Relaxed structures from a DFT study of BCl3 adsorbed on β-Si3N4(0001) with 6.0 NH2 and 6.0 NH per nm²

They can include metastable forms and reference structures, such as a clean host or a free molecule. Learned potentials proposed many of the starting structures, and made any amorphous part.

A slab (BCl3H45N69Si45), relaxed in r2SCAN+rVV10 with the first 60 atoms held:
163
Lattice="13.1581 0 0 -6.5791 11.3953 0 0 0 30" pbc="T T F"
H 10.907 0.976 5
H 6.859 1.361 5
H 1.971 1.461 5
H 4.328 4.775 5
H 0.28 5.159 5
H 8.55 5.26 5
H -2.251 8.573 5
H 6.859 8.957 5
H 1.971 9.058 5
H 4.546 1.866 5.36
H -0.657 2.727 5.36
H 9.268 3.005 5.359
H -2.033 5.664 5.36
H 5.922 6.525 5.36
H 2.689 6.803 5.359
H 4.546 9.463 5.36
H -0.657 10.323 5.36
H -3.89 10.602 5.359
N 8.772 0 6.197
Si 10.487 0.212 6.197
Si 7.731 1.379 6.197
Si 1.52 2.207 6.197
N -0.203 2.392 6.197
N 4.609 2.426 6.197
N 8.752 2.779 6.197
N 2.193 3.798 6.197
Si 3.908 4.011 6.197
Si 1.152 5.177 6.197
Si 8.099 6.006 6.197
N -1.97 6.225 6.197
N 6.376 6.191 6.197
N 2.173 6.577 6.197
N -4.386 7.597 6.197
Si -2.672 7.809 6.197
Si 7.731 8.975 6.197
Si 1.52 9.804 6.197
N -0.203 9.989 6.197
N 4.609 10.023 6.197
N -4.406 10.375 6.197
N 4.386 0 7.649
N 10.985 1.02 7.649
N 1.97 1.372 7.649
N 6.782 1.406 7.649
Si 5.059 1.591 7.649
Si -1.152 2.42 7.649
Si 9.251 3.586 7.649
N -2.193 3.799 7.649
N 4.406 4.818 7.649
N 0.203 5.205 7.649
N 8.549 5.171 7.649
Si -1.52 5.389 7.649
Si 5.427 6.218 7.649
Si 2.672 7.384 7.649
N 4.386 7.597 7.649
N -2.173 8.617 7.649
N 1.97 8.969 7.649
N 6.782 9.003 7.649
Si 5.059 9.188 7.649
Si -1.152 10.017 7.649
Si -3.908 11.183 7.649
Si 10.492 0.2 9.105
Si 7.738 1.387 9.102
Si 1.513 2.207 9.102
N -0.216 2.398 9.102
N 4.619 2.413 9.095
N 8.759 2.79 9.093
N 2.193 3.801 9.127
Si 3.917 3.997 9.104
Si 1.161 5.187 9.093
Si 8.082 6.009 9.101
N -1.962 6.214 9.09
N 6.356 6.19 9.098
N 2.175 6.593 9.101
N -4.387 7.598 9.127
Si -2.668 7.802 9.101
Si 7.737 8.988 9.103
Si 1.508 9.804 9.104
N -0.216 9.988 9.093
N 4.617 10.008 9.098
N -4.399 10.389 9.094
N 2.194 11.394 9.127
N 1.977 1.384 10.55
Si -1.519 5.382 10.54
N 10.982 1.004 10.563
N 6.798 1.419 10.554
Si 5.078 1.585 10.557
Si -1.165 2.405 10.559
Si 9.238 3.603 10.552
N 10.959 3.797 10.648
N 4.405 4.797 10.559
N 0.209 5.204 10.553
N 8.535 5.179 10.552
Si 5.411 6.2 10.563
Si 2.659 7.404 10.567
N -2.162 8.6 10.552
N 1.954 8.977 10.561
N 6.793 9.009 10.556
Si 5.075 9.178 10.559
Si -1.157 10.006 10.556
Si -3.906 11.197 10.555
N -2.188 11.393 10.646
N 4.378 7.591 10.661
N -0.146 2.406 11.935
N 4.579 2.45 11.94
N 8.743 2.729 11.934
N -2.031 6.246 11.934
N 6.422 6.201 11.939
N -0.152 10.011 11.937
N 4.577 10.05 11.943
N -4.404 10.314 11.93
Si 10.474 0.215 12.024
Si 7.717 1.363 12.024
Si 1.55 2.184 12.031
Si 3.92 4.02 12.038
Si 1.19 5.13 11.969
Si 8.112 6.006 12.02
N 2.139 6.531 11.958
Si -2.685 7.84 12.017
Si 7.722 8.954 12.021
Si 1.541 9.807 12.031
N 8.772 0.008 12.17
N 2.202 3.784 12.174
N -4.383 7.593 12.168
H 4.182 1.823 12.639
H -2.551 5.627 12.565
H 6.068 6.847 12.643
H 4.158 9.418 12.627
H -3.656 10.276 12.623
H -0.507 10.667 12.632
H 9.451 2.783 12.658
H 2.873 6.519 12.666
H -0.685 2.32 12.79
H -0.641 5.928 13.11
H -0.56 4.327 13.213
N 6.735 1.291 13.435
N 2.107 1.358 13.425
N 4.336 4.911 13.434
N 0.014 5.162 13.369
N 8.701 5.182 13.416
N -2.236 8.727 13.422
N 6.734 8.869 13.431
N 2.127 9.01 13.436
N 10.964 1.061 13.464
H -1.25 8.913 13.544
H 1.831 0.397 13.553
H 6.072 2.028 13.619
H 8.338 4.267 13.635
H 6.049 9.591 13.592
H 5.297 5.114 13.652
H 1.812 8.084 13.687
H 11.866 0.832 13.861
H 10.279 1.055 14.208
H 8.825 5.739 14.249
H 7.183 0.968 14.28
H 2.016 1.894 14.278
H 3.753 4.816 14.254
H -2.612 8.338 14.277
H 7.216 8.616 14.281
H 2.183 9.591 14.261
B 0.265 5.198 14.918
Cl 1.772 6.178 15.337
Cl 0.435 3.447 15.522
Cl -1.246 5.972 15.686

A slab (H45N69Si45), relaxed in r2SCAN+rVV10 with the first 60 atoms held:
159
Lattice="13.1581 0 0 -6.5791 11.3953 0 0 0 26" pbc="T T F"
H 10.907 0.976 5
H 6.859 1.361 5
H 1.971 1.461 5
H 4.328 4.775 5
H 0.28 5.159 5
H 8.55 5.26 5
H -2.251 8.573 5
H 6.859 8.957 5
H 1.971 9.058 5
H 4.546 1.866 5.36
H -0.657 2.727 5.36
H 9.268 3.005 5.359
H -2.033 5.664 5.36
H 5.922 6.525 5.36
H 2.689 6.803 5.359
H 4.546 9.463 5.36
H -0.657 10.323 5.36
H -3.89 10.602 5.359
N 8.772 0 6.197
Si 10.487 0.212 6.197
Si 7.731 1.379 6.197
Si 1.52 2.207 6.197
N -0.203 2.392 6.197
N 4.609 2.426 6.197
N 8.752 2.779 6.197
N 2.193 3.798 6.197
Si 3.908 4.011 6.197
Si 1.152 5.177 6.197
Si 8.099 6.006 6.197
N -1.97 6.225 6.197
N 6.376 6.191 6.197
N 2.173 6.577 6.197
N -4.386 7.597 6.197
Si -2.672 7.809 6.197
Si 7.731 8.975 6.197
Si 1.52 9.804 6.197
N -0.203 9.989 6.197
N 4.609 10.023 6.197
N -4.406 10.375 6.197
N 4.386 0 7.649
N 10.985 1.02 7.649
N 1.97 1.372 7.649
N 6.782 1.406 7.649
Si 5.059 1.591 7.649
Si -1.152 2.42 7.649
Si 9.251 3.586 7.649
N -2.193 3.799 7.649
N 4.406 4.818 7.649
N 0.203 5.205 7.649
N 8.549 5.171 7.649
Si -1.52 5.389 7.649
Si 5.427 6.218 7.649
Si 2.672 7.384 7.649
N 4.386 7.597 7.649
N -2.173 8.617 7.649
N 1.97 8.969 7.649
N 6.782 9.003 7.649
Si 5.059 9.188 7.649
Si -1.152 10.017 7.649
Si -3.908 11.183 7.649
N 8.772 0 9.131
Si 10.493 0.2 9.102
Si 7.738 1.39 9.102
Si 1.506 2.208 9.102
N -0.219 2.392 9.095
N 4.617 2.413 9.095
N 8.759 2.792 9.095
N 2.193 3.798 9.131
Si 3.914 3.999 9.102
Si 1.159 5.189 9.102
Si 8.085 6.007 9.102
N -1.962 6.212 9.095
N 6.36 6.19 9.095
N 2.181 6.591 9.095
N -4.386 7.597 9.131
Si -2.665 7.797 9.102
Si 7.738 8.987 9.102
Si 1.506 9.805 9.102
N -0.219 9.989 9.095
N 4.617 10.01 9.095
N -4.399 10.389 9.095
N 4.386 0 10.649
N 10.99 1.003 10.556
N 1.952 1.377 10.557
N 6.795 1.42 10.556
Si 5.075 1.587 10.556
Si -1.164 2.408 10.556
Si 9.246 3.602 10.556
N -2.193 3.799 10.649
N 4.411 4.801 10.556
N 0.215 5.218 10.556
N 8.531 5.175 10.556
Si -1.504 5.386 10.556
Si 5.416 6.207 10.556
Si 2.667 7.4 10.556
N 4.386 7.597 10.649
N -2.168 8.599 10.556
N 1.953 8.973 10.556
N 6.795 9.016 10.556
Si 5.075 9.184 10.556
Si -1.163 10.005 10.556
Si -3.912 11.199 10.557
N -0.158 2.419 11.938
N 4.562 2.453 11.938
N 8.753 2.725 11.938
N 6.422 6.218 11.938
N -2.017 6.251 11.938
N 2.173 6.523 11.938
N -0.157 10.016 11.938
N 4.563 10.05 11.938
N -4.406 10.322 11.938
Si 10.477 0.227 12.019
Si 7.723 1.363 12.019
Si 1.537 2.209 12.019
Si 3.897 4.026 12.019
Si 1.144 5.161 12.019
Si 8.116 6.007 12.019
Si -2.682 7.824 12.019
Si 7.723 8.959 12.019
Si 1.538 9.806 12.019
N 8.772 0 12.184
N 2.193 3.799 12.184
N -4.386 7.597 12.184
H 4.145 1.82 12.62
H 9.509 2.682 12.62
H -0.499 3.096 12.621
H -2.433 5.617 12.62
H 2.93 6.48 12.62
H 6.081 6.895 12.62
H 4.147 9.417 12.621
H -3.65 10.278 12.621
H -0.497 10.694 12.62
N 10.917 1.129 13.428
N 6.721 1.293 13.427
N 2.098 1.377 13.427
N 4.337 4.929 13.427
N 0.143 5.091 13.428
N 8.677 5.175 13.427
N -2.241 8.726 13.427
N 6.722 8.889 13.427
N 2.099 8.973 13.427
H 1.785 0.426 13.561
H 11.897 1.329 13.565
H 6.053 2.039 13.558
H 8.363 4.224 13.561
H 5.317 5.133 13.56
H -0.522 5.839 13.564
H 1.788 8.022 13.559
H -1.261 8.93 13.56
H 6.056 9.636 13.562
H 10.482 0.806 14.281
H 7.215 1.083 14.282
H 2.037 1.911 14.282
H 3.905 4.607 14.281
H 0.64 4.877 14.281
H 8.613 5.71 14.282
H -2.672 8.403 14.282
H 7.218 8.677 14.282
H 2.035 9.507 14.282
